Relaxed structures: P41212 SiO2(100) on Ibam Ba2ZnSb2(010)

3 cells of SiO2(100) on 2 of Ba2ZnSb2(010), with [001] along [001]; the film is strained by +1.7% and −3.0% in the plane and −0.2% along its normal. The learned potential PET-MAD placed the film on the substrate, for up to three pairs of terminations. DFT then relaxed up to 6 Å on each side of the interface, with the rest of the substrate held and the rest of the film rigid, and the same atoms of each slab alone.

The interface (32 Ba, 96 O, 32 Sb, 48 Si and 16 Zn atoms), relaxed in r2SCAN+rVV10:
224
Lattice="6.9684 0 0 0 14.4095 0 0 0 60.48" pbc="T T F"
Ba 3.49 1.533 7.291
Ba 0.003 5.69 7.289
Ba 3.49 8.738 7.291
Ba 0.003 12.895 7.289
Sb 0.005 2.134 7.636
Sb 3.488 5.096 7.635
Sb 0.005 9.339 7.636
Sb 3.488 12.3 7.635
Zn 1.747 3.612 9.206
Zn 5.229 3.614 9.207
Zn 1.747 10.817 9.206
Zn 5.229 10.819 9.207
Sb 3.49 2.128 10.724
Sb 0.005 5.089 10.725
Sb 3.49 9.333 10.724
Sb 0.005 12.294 10.725
Ba 0.007 1.453 11.134
Ba 3.486 5.762 11.137
Ba 0.007 8.658 11.134
Ba 3.486 12.967 11.137
Ba 3.484 2.139 14.305
Ba 0 5.066 14.305
Ba 3.484 9.344 14.305
Ba 0 12.271 14.305
Sb 0 1.48 14.679
Sb 3.484 5.725 14.679
Sb 0 8.684 14.679
Sb 3.484 12.93 14.679
Zn 1.742 0 16.244
Zn 5.226 0 16.244
Zn 1.742 7.205 16.244
Zn 5.226 7.205 16.244
Sb 3.484 1.48 17.809
Sb 0 5.725 17.809
Sb 3.484 8.684 17.809
Sb 0 12.93 17.809
Ba 0 2.139 18.183
Ba 3.484 5.066 18.183
Ba 0 9.344 18.183
Ba 3.484 12.271 18.183
Ba 3.484 1.464 21.392
Ba 0 5.741 21.392
Ba 3.484 8.668 21.392
Ba 0 12.946 21.392
Sb 0 2.123 21.766
Sb 3.484 5.082 21.766
Sb 0 9.328 21.766
Sb 3.484 12.287 21.766
Zn 1.742 3.602 23.331
Zn 5.226 3.602 23.331
Zn 1.742 10.807 23.331
Zn 5.226 10.807 23.331
Sb 3.484 2.123 24.896
Sb 0 5.082 24.896
Sb 3.484 9.328 24.896
Sb 0 12.287 24.896
Ba 0 1.464 25.27
Ba 3.484 5.741 25.27
Ba 0 8.668 25.27
Ba 3.484 12.946 25.27
Ba 3.549 1.865 28.207
Ba 3.775 9.518 28.48
Sb 0.04 1.863 28.649
Sb 0.238 8.85 28.704
Ba 6.745 5.427 28.753
Ba 0.128 12.548 28.89
Sb 3.58 12.882 28.885
Sb 3.238 5.612 29.056
Zn 2.181 7.761 30.522
Zn 1.441 2.383 30.746
Zn 5.866 2.495 30.943
Sb 3.604 3.716 31.172
Zn 0.121 8.766 31.396
Ba 3.769 14.269 31.975
Sb 0.219 6.148 32.404
Sb 6.436 11.049 32.416
Sb 0.17 0.724 32.466
Ba 3.775 6.61 33.04
Ba 2.911 10.752 33.456
Ba 1.694 3.47 34.115
O 3.694 13.211 34.262
O 3.806 8.724 34.543
O 3.889 4.386 34.573
Si 6.483 1.068 34.913
Si 6.713 6.079 34.901
Si 6.533 10.751 34.924
O 5.287 2.156 35.187
O 6.446 4.487 35.338
O 6.337 9.211 35.432
O 6.034 14.018 35.407
Si 4.989 3.742 35.505
O 5.375 6.838 35.454
Si 4.709 13.066 35.477
Si 4.934 8.415 35.617
O 5.24 11.528 35.573
O 0.818 1.543 35.833
O 1.053 6.438 35.817
O 0.93 11.242 35.755
O 4.106 13.383 36.938
O 4.504 3.835 37.064
O 4.391 8.634 37.127
Si 1.278 11.42 37.342
Si 1.311 1.825 37.363
O 1.869 3.353 37.354
Si 1.389 6.63 37.394
O 1.773 8.171 37.641
O 2.711 5.749 37.724
O 2.635 10.587 37.666
O 1.6 12.97 37.675
O 2.587 0.946 37.772
Si 3.165 4.21 37.882
Si 3.083 9.059 37.956
Si 2.96 13.794 37.954
O 0.045 1.547 38.309
O 0.107 6.223 38.297
O 0.037 10.988 38.277
O 3.502 3.93 39.433
O 3.5 8.847 39.497
O 3.511 13.576 39.45
Si 6.554 1.21 39.822
Si 6.554 6.014 39.822
Si 6.554 10.817 39.822
O 6.116 4.476 40.02
O 6.116 9.279 40.02
O 6.116 14.082 40.02
O 5.235 2.075 40.162
O 5.235 6.878 40.162
O 5.235 11.681 40.162
Si 4.794 3.612 40.356
Si 4.794 8.415 40.356
Si 4.794 13.218 40.356
O 0.841 1.568 40.77
O 0.841 6.371 40.77
O 0.841 11.174 40.77
O 4.319 3.842 41.878
O 4.319 8.645 41.878
O 4.319 13.448 41.878
Si 1.307 1.798 42.295
Si 1.307 6.601 42.295
Si 1.307 11.405 42.295
O 1.744 3.336 42.493
O 1.744 8.14 42.493
O 1.744 12.943 42.493
O 2.627 0.934 42.636
O 2.627 5.737 42.636
O 2.627 10.54 42.636
Si 3.066 4.2 42.829
Si 3.066 9.003 42.829
Si 3.066 13.806 42.829
O 0.051 1.441 43.242
O 0.051 6.244 43.242
O 0.051 11.047 43.242
O 3.541 3.968 44.351
O 3.541 8.771 44.351
O 3.541 13.574 44.351
Si 6.554 1.21 44.768
Si 6.554 6.014 44.768
Si 6.554 10.817 44.768
O 6.116 4.476 44.966
O 6.116 9.279 44.966
O 6.116 14.082 44.966
O 5.235 2.075 45.108
O 5.235 6.878 45.108
O 5.235 11.681 45.108
Si 4.794 3.612 45.302
Si 4.794 8.415 45.302
Si 4.794 13.218 45.302
O 0.841 1.568 45.716
O 0.841 6.371 45.716
O 0.841 11.174 45.716
O 4.319 3.842 46.824
O 4.319 8.645 46.824
O 4.319 13.448 46.824
Si 1.307 1.798 47.241
Si 1.307 6.601 47.241
Si 1.307 11.405 47.241
O 1.744 3.336 47.439
O 1.744 8.14 47.439
O 1.744 12.943 47.439
O 2.627 0.934 47.582
O 2.627 5.737 47.582
O 2.627 10.54 47.582
Si 3.066 4.2 47.775
Si 3.066 9.003 47.775
Si 3.066 13.806 47.775
O 0.051 1.441 48.188
O 0.051 6.244 48.188
O 0.051 11.047 48.188
O 3.548 3.963 49.308
O 3.548 8.767 49.308
O 3.548 13.57 49.308
Si 6.592 1.197 49.724
Si 6.592 6 49.724
Si 6.592 10.803 49.724
O 6.152 4.45 49.894
O 6.152 9.253 49.894
O 6.152 14.057 49.894
O 5.242 2.042 50.059
O 5.242 6.845 50.059
O 5.242 11.648 50.059
Si 4.843 3.585 50.215
Si 4.843 8.388 50.215
Si 4.843 13.191 50.215
O 0.902 1.56 50.621
O 0.902 6.363 50.621
O 0.902 11.166 50.621
O 4.276 3.908 51.728
O 4.276 8.711 51.728
O 4.276 13.514 51.728
Si 2.836 4.399 52.133
Si 2.836 9.202 52.133
Si 2.836 14.005 52.133
Si 1.056 1.852 52.253
O 1.633 3.429 52.277
Si 1.056 6.655 52.253
O 1.633 8.232 52.277
Si 1.056 11.458 52.253
O 1.633 13.035 52.277
O 2.579 1.089 52.505
O 2.579 5.892 52.505
O 2.579 10.695 52.505
O 6.832 1.514 53.132
O 6.832 6.317 53.132
O 6.832 11.12 53.132

The strained slab of P41212 SiO2(100) alone (96 O and 48 Si atoms), relaxed in r2SCAN+rVV10:
144
Lattice="6.9684 0 0 0 14.4095 0 0 0 32" pbc="T T F"
O 3.357 4.015 6.775
O 3.359 8.801 6.777
O 3.342 13.579 6.782
O 6.099 4.384 7.331
O 6.101 9.188 7.329
O 6.088 13.993 7.319
O 5.168 2.054 7.476
O 5.177 6.855 7.484
O 5.177 11.657 7.491
Si 6.367 1.086 7.612
Si 4.582 3.622 7.585
Si 6.377 5.888 7.617
Si 4.587 8.421 7.587
Si 6.378 10.691 7.619
Si 4.579 13.22 7.588
O 0.829 1.565 8.054
O 0.839 6.37 8.054
O 0.841 11.173 8.055
O 4.459 3.837 9.232
O 4.463 8.645 9.233
O 4.463 13.455 9.233
Si 1.407 1.855 9.565
Si 1.413 6.658 9.568
Si 1.413 11.462 9.569
O 1.806 3.395 9.748
O 1.81 8.198 9.749
O 1.81 13.001 9.752
O 2.719 0.987 9.877
O 2.723 5.788 9.881
O 2.724 10.592 9.881
Si 3.155 4.238 10.081
Si 3.158 9.044 10.082
Si 3.157 13.85 10.082
O 0.12 1.472 10.48
O 0.122 6.275 10.48
O 0.122 11.078 10.48
O 3.563 4.021 11.632
O 3.563 8.826 11.633
O 3.564 13.632 11.633
Si 6.601 1.25 12.011
Si 6.601 6.053 12.011
Si 6.601 10.856 12.011
O 6.163 4.515 12.209
O 6.163 9.318 12.209
O 6.163 14.121 12.209
O 5.281 2.114 12.351
O 5.281 6.917 12.351
O 5.281 11.72 12.351
Si 4.841 3.651 12.545
Si 4.841 8.454 12.545
Si 4.841 13.257 12.545
O 0.888 1.607 12.959
O 0.888 6.41 12.959
O 0.888 11.213 12.959
O 4.365 3.881 14.067
O 4.365 8.684 14.067
O 4.365 13.488 14.067
Si 1.354 1.837 14.484
Si 1.354 6.641 14.484
Si 1.354 11.444 14.484
O 1.791 3.376 14.682
O 1.791 8.179 14.682
O 1.791 12.982 14.682
O 2.674 0.973 14.825
O 2.674 5.776 14.825
O 2.674 10.579 14.825
Si 3.113 4.239 15.018
Si 3.113 9.042 15.018
Si 3.113 13.845 15.018
O 0.098 1.48 15.432
O 0.098 6.283 15.432
O 0.098 11.086 15.432
O 3.588 4.007 16.54
O 3.588 8.81 16.54
O 3.588 13.613 16.54
Si 6.601 1.25 16.957
Si 6.601 6.053 16.957
Si 6.601 10.856 16.957
O 6.163 4.515 17.155
O 6.163 9.318 17.155
O 6.163 14.121 17.155
O 5.281 2.114 17.297
O 5.281 6.917 17.297
O 5.281 11.72 17.297
Si 4.841 3.651 17.491
Si 4.841 8.454 17.491
Si 4.841 13.257 17.491
O 0.888 1.607 17.905
O 0.888 6.41 17.905
O 0.888 11.213 17.905
O 4.365 3.881 19.013
O 4.365 8.684 19.013
O 4.365 13.488 19.013
Si 1.354 1.837 19.43
Si 1.354 6.641 19.43
Si 1.354 11.444 19.43
O 1.791 3.376 19.628
O 1.791 8.179 19.628
O 1.791 12.982 19.628
O 2.674 0.973 19.771
O 2.674 5.776 19.771
O 2.674 10.579 19.771
Si 3.113 4.239 19.964
Si 3.113 9.042 19.964
Si 3.113 13.845 19.964
O 0.098 1.48 20.378
O 0.098 6.283 20.378
O 0.098 11.086 20.378
O 3.594 4.002 21.498
O 3.594 8.806 21.498
O 3.594 13.609 21.498
Si 6.638 1.236 21.913
Si 6.638 6.039 21.913
Si 6.638 10.842 21.913
O 6.199 4.489 22.083
O 6.199 9.293 22.083
O 6.199 14.096 22.083
O 5.289 2.081 22.249
O 5.289 6.884 22.249
O 5.289 11.687 22.249
Si 4.889 3.624 22.404
Si 4.889 8.427 22.404
Si 4.889 13.231 22.404
O 0.949 1.599 22.81
O 0.949 6.402 22.81
O 0.949 11.205 22.81
O 4.322 3.947 23.918
O 4.322 8.75 23.918
O 4.322 13.553 23.918
Si 2.882 4.438 24.323
Si 2.882 9.241 24.323
Si 2.882 14.044 24.323
Si 1.103 1.891 24.442
Si 1.103 6.694 24.442
Si 1.103 11.497 24.442
O 1.68 3.468 24.466
O 1.68 8.271 24.466
O 1.68 13.074 24.466
O 2.625 1.128 24.695
O 2.625 5.931 24.695
O 2.625 10.734 24.695
O 6.878 1.553 25.321
O 6.878 6.356 25.321
O 6.878 11.159 25.321

The interface (32 Ba, 96 O, 32 Sb, 48 Si and 16 Zn atoms), relaxed in r2SCAN+rVV10:
224
Lattice="6.9684 0 0 0 14.4095 0 0 0 60.48" pbc="T T F"
Ba 3.49 1.533 6.782
Ba 0.003 5.69 6.781
Ba 3.49 8.738 6.782
Ba 0.003 12.895 6.781
Sb 0.005 2.134 7.127
Sb 3.488 5.096 7.127
Sb 0.005 9.339 7.127
Sb 3.488 12.3 7.127
Zn 1.747 3.612 8.698
Zn 5.229 3.614 8.699
Zn 1.747 10.817 8.698
Zn 5.229 10.819 8.699
Sb 3.49 2.128 10.216
Sb 0.005 5.089 10.217
Sb 3.49 9.333 10.216
Sb 0.005 12.294 10.217
Ba 0.007 1.453 10.626
Ba 3.486 5.762 10.629
Ba 0.007 8.658 10.626
Ba 3.486 12.967 10.629
Ba 3.484 2.139 13.797
Ba 0 5.066 13.797
Ba 3.484 9.344 13.797
Ba 0 12.271 13.797
Sb 0 1.48 14.171
Sb 3.484 5.725 14.171
Sb 0 8.684 14.171
Sb 3.484 12.93 14.171
Zn 1.742 0 15.736
Zn 5.226 0 15.736
Zn 1.742 7.205 15.736
Zn 5.226 7.205 15.736
Sb 3.484 1.48 17.301
Sb 0 5.725 17.301
Sb 3.484 8.684 17.301
Sb 0 12.93 17.301
Ba 0 2.139 17.675
Ba 3.484 5.066 17.675
Ba 0 9.344 17.675
Ba 3.484 12.271 17.675
Ba 3.484 1.464 20.884
Ba 0 5.741 20.884
Ba 3.484 8.668 20.884
Ba 0 12.946 20.884
Sb 0 2.123 21.258
Sb 3.484 5.082 21.258
Sb 0 9.328 21.258
Sb 3.484 12.287 21.258
Zn 1.742 3.602 22.823
Zn 5.226 3.602 22.823
Zn 1.742 10.807 22.823
Zn 5.226 10.807 22.823
Sb 3.484 2.123 24.388
Sb 0 5.082 24.388
Sb 3.484 9.328 24.388
Sb 0 12.287 24.388
Ba 0 1.464 24.762
Ba 3.484 5.741 24.762
Ba 0 8.668 24.762
Ba 3.484 12.946 24.762
Ba 3.352 9.333 27.834
Ba 3.459 2.309 27.866
Ba 0.154 12.333 27.961
Ba 6.791 5.125 28.111
Sb 0.117 1.458 28.235
Sb 3.708 12.764 28.301
Sb 6.695 8.639 28.395
Sb 3.283 5.771 28.619
Zn 5.136 0.167 29.684
Zn 2.132 14.398 29.847
Zn 1.593 7.432 29.931
Zn 4.886 7.389 30.171
Sb 3.67 1.644 31.231
Sb 3.216 9.261 31.405
Sb 0.483 13.055 31.352
Ba 0.098 2.219 31.657
Ba 6.767 9.603 31.813
Sb 6.591 6.015 31.884
Ba 3.204 5.443 32.439
O 2.326 8.071 32.897
O 1.669 3.668 32.985
O 1.855 12.937 32.973
Ba 4.511 13.247 33.19
Si 1.734 8.204 34.4
Si 1.477 3.355 34.531
O 0.374 9.091 34.473
Si 1.423 12.927 34.538
Si 6.895 5.852 34.679
Si 6.6 1.021 34.799
O 1.131 1.804 34.783
O 1.351 6.663 34.811
Si 6.683 10.654 34.809
O 0.119 13.811 34.869
O 0.23 4.301 35.057
O 1.175 11.428 35.075
O 2.858 3.824 35.275
O 2.935 8.731 35.325
O 2.8 13.479 35.267
O 5.881 6.371 35.844
O 6.053 10.594 36.342
O 6.179 1.276 36.388
Si 3.261 4.079 36.824
Si 3.264 13.673 36.819
Si 3.234 8.927 36.896
O 3.638 5.638 36.999
O 4.611 12.789 37.037
O 3.636 0.806 37.064
O 4.568 3.225 37.222
Si 4.978 6.523 37.197
O 3.539 10.47 37.208
O 4.536 8.068 37.307
Si 4.963 11.228 37.336
Si 4.981 1.667 37.359
O 1.979 3.684 37.717
O 1.927 8.444 37.7
O 2.009 13.24 37.72
O 5.635 6.138 38.622
O 5.489 11.056 38.848
O 5.452 1.391 38.876
Si 1.521 3.407 39.236
Si 1.521 8.21 39.236
Si 1.521 13.014 39.236
O 1.083 1.869 39.434
O 1.083 6.672 39.434
O 1.083 11.476 39.434
O 0.202 4.271 39.577
O 0.202 9.075 39.577
O 0.202 13.878 39.577
Si 6.73 1.006 39.77
Si 6.73 5.809 39.77
Si 6.73 10.612 39.77
O 2.777 3.764 40.184
O 2.777 8.568 40.184
O 2.777 13.371 40.184
O 6.254 1.236 41.292
O 6.254 6.039 41.292
O 6.254 10.842 41.292
Si 3.243 3.995 41.709
Si 3.243 8.798 41.709
Si 3.243 13.601 41.709
O 3.68 0.73 41.907
O 3.68 5.533 41.907
O 3.68 10.336 41.907
O 4.562 3.131 42.05
O 4.562 7.934 42.05
O 4.562 12.737 42.05
Si 5.002 1.594 42.244
Si 5.002 6.397 42.244
Si 5.002 11.2 42.244
O 1.987 3.638 42.657
O 1.987 8.441 42.657
O 1.987 13.244 42.657
O 5.477 1.362 43.766
O 5.477 6.165 43.766
O 5.477 10.968 43.766
Si 1.521 3.407 44.182
Si 1.521 8.21 44.182
Si 1.521 13.014 44.182
O 1.083 1.869 44.38
O 1.083 6.672 44.38
O 1.083 11.476 44.38
O 0.202 4.271 44.523
O 0.202 9.075 44.523
O 0.202 13.878 44.523
Si 6.73 1.006 44.716
Si 6.73 5.809 44.716
Si 6.73 10.612 44.716
O 2.777 3.764 45.13
O 2.777 8.568 45.13
O 2.777 13.371 45.13
O 6.254 1.236 46.238
O 6.254 6.039 46.238
O 6.254 10.842 46.238
Si 3.243 3.995 46.655
Si 3.243 8.798 46.655
Si 3.243 13.601 46.655
O 3.68 0.73 46.853
O 3.68 5.533 46.853
O 3.68 10.336 46.853
O 4.562 3.131 46.996
O 4.562 7.934 46.996
O 4.562 12.737 46.996
Si 5.002 1.594 47.19
Si 5.002 6.397 47.19
Si 5.002 11.2 47.19
O 1.987 3.638 47.603
O 1.987 8.441 47.603
O 1.987 13.244 47.603
O 5.423 1.336 48.731
O 5.423 6.139 48.731
O 5.423 10.942 48.731
Si 1.401 3.326 49.059
Si 1.401 8.129 49.059
Si 1.401 12.932 49.059
O 1.057 1.767 49.186
O 1.057 6.57 49.186
O 1.057 11.373 49.186
O 0.077 4.18 49.359
O 0.077 8.984 49.359
O 0.077 13.787 49.359
Si 6.705 0.938 49.644
Si 6.705 5.741 49.644
Si 6.705 10.544 49.644
O 2.543 3.698 50.169
O 2.543 8.501 50.169
O 2.543 13.305 50.169
Si 3.711 4.179 51.091
Si 3.711 8.982 51.091
Si 3.711 13.786 51.091
O 6.375 1.178 51.181
O 6.375 5.981 51.181
O 6.375 10.784 51.181
O 3.785 0.884 51.459
O 4.823 3.202 51.53
O 3.785 5.687 51.459
O 4.823 8.005 51.53
O 3.785 10.49 51.459
O 4.823 12.809 51.53
Si 5.158 1.671 52.187
Si 5.158 6.474 52.187
Si 5.158 11.277 52.187
O 5.249 1.571 53.692
O 5.249 6.374 53.692
O 5.249 11.177 53.692

The strained slab of P41212 SiO2(100) alone (96 O and 48 Si atoms), relaxed in r2SCAN+rVV10:
144
Lattice="6.9684 0 0 0 14.4095 0 0 0 34.56" pbc="T T F"
O 1.938 8.501 6.815
O 1.955 13.283 6.836
O 0.482 2.099 8.201
Si 1.768 8.284 8.296
Si 1.713 13.144 8.319
O 1.371 6.664 8.759
O 1.333 11.559 8.895
O 0.38 13.885 9.04
O 0.432 9.044 9.089
Si 0.042 0.973 9.367
Si 1.209 2.989 9.356
O 2.707 3.61 9.421
O 2.97 8.578 9.395
Si 0.251 10.573 9.361
O 2.919 13.554 9.39
O 0.227 4.317 9.539
Si 0.298 5.873 9.521
O 5.536 1.086 10.018
O 6.009 10.969 10.28
O 6.173 6.566 10.385
O 0.964 1.826 10.486
Si 3.301 4.053 10.879
O 3.754 5.612 10.895
Si 3.208 8.915 10.927
Si 3.176 13.717 10.939
O 3.564 10.471 11.163
O 4.588 3.197 11.293
O 3.436 0.829 11.443
Si 4.846 1.593 11.384
Si 4.932 6.563 11.449
Si 4.899 11.338 11.428
O 4.522 12.886 11.375
O 4.462 8.082 11.528
O 1.899 8.501 11.797
O 1.912 13.182 11.797
O 2.037 3.879 11.876
O 5.587 1.367 12.797
O 5.482 6.114 12.884
O 5.514 10.971 12.87
Si 1.515 3.419 13.339
Si 1.515 8.222 13.339
Si 1.515 13.025 13.339
O 1.077 1.881 13.537
O 1.077 6.684 13.537
O 1.077 11.488 13.537
O 0.196 4.283 13.679
O 0.196 9.087 13.679
O 0.196 13.89 13.679
Si 6.723 1.018 13.873
Si 6.723 5.821 13.873
Si 6.723 10.624 13.873
O 2.771 3.776 14.287
O 2.771 8.579 14.287
O 2.771 13.382 14.287
O 6.248 1.248 15.395
O 6.248 6.051 15.395
O 6.248 10.854 15.395
Si 3.237 4.007 15.812
Si 3.237 8.81 15.812
Si 3.237 13.613 15.812
O 3.674 0.742 16.01
O 3.674 5.545 16.01
O 3.674 10.348 16.01
O 4.556 3.143 16.153
O 4.556 7.946 16.153
O 4.556 12.749 16.153
Si 4.996 1.605 16.346
Si 4.996 6.409 16.346
Si 4.996 11.212 16.346
O 1.981 3.65 16.759
O 1.981 8.453 16.759
O 1.981 13.256 16.759
O 5.471 1.374 17.868
O 5.471 6.177 17.868
O 5.471 10.98 17.868
Si 1.515 3.419 18.285
Si 1.515 8.222 18.285
Si 1.515 13.025 18.285
O 1.077 1.881 18.483
O 1.077 6.684 18.483
O 1.077 11.488 18.483
O 0.196 4.283 18.625
O 0.196 9.087 18.625
O 0.196 13.89 18.625
Si 6.723 1.018 18.819
Si 6.723 5.821 18.819
Si 6.723 10.624 18.819
O 2.771 3.776 19.233
O 2.771 8.579 19.233
O 2.771 13.382 19.233
O 6.248 1.248 20.341
O 6.248 6.051 20.341
O 6.248 10.854 20.341
Si 3.237 4.007 20.758
Si 3.237 8.81 20.758
Si 3.237 13.613 20.758
O 3.674 0.742 20.956
O 3.674 5.545 20.956
O 3.674 10.348 20.956
O 4.556 3.143 21.099
O 4.556 7.946 21.099
O 4.556 12.749 21.099
Si 4.996 1.605 21.292
Si 4.996 6.409 21.292
Si 4.996 11.212 21.292
O 1.981 3.65 21.705
O 1.981 8.453 21.705
O 1.981 13.256 21.705
O 5.417 1.347 22.834
O 5.417 6.151 22.834
O 5.417 10.954 22.834
Si 1.395 3.338 23.161
Si 1.395 8.141 23.161
Si 1.395 12.944 23.161
O 1.051 1.779 23.289
O 1.051 6.582 23.289
O 1.051 11.385 23.289
O 0.071 4.192 23.461
O 0.071 8.995 23.461
O 0.071 13.799 23.461
Si 6.699 0.95 23.746
Si 6.699 5.753 23.746
Si 6.699 10.556 23.746
O 2.537 3.71 24.272
O 2.537 8.513 24.272
O 2.537 13.316 24.272
Si 3.705 4.191 25.193
Si 3.705 8.994 25.193
Si 3.705 13.797 25.193
O 6.369 1.19 25.284
O 6.369 5.993 25.284
O 6.369 10.796 25.284
O 3.779 0.896 25.562
O 4.817 3.214 25.633
O 3.779 5.699 25.562
O 4.817 8.017 25.633
O 3.779 10.502 25.562
O 4.817 12.821 25.633
Si 5.152 1.683 26.29
Si 5.152 6.486 26.29
Si 5.152 11.289 26.29
O 5.243 1.583 27.794
O 5.243 6.386 27.794
O 5.243 11.189 27.794
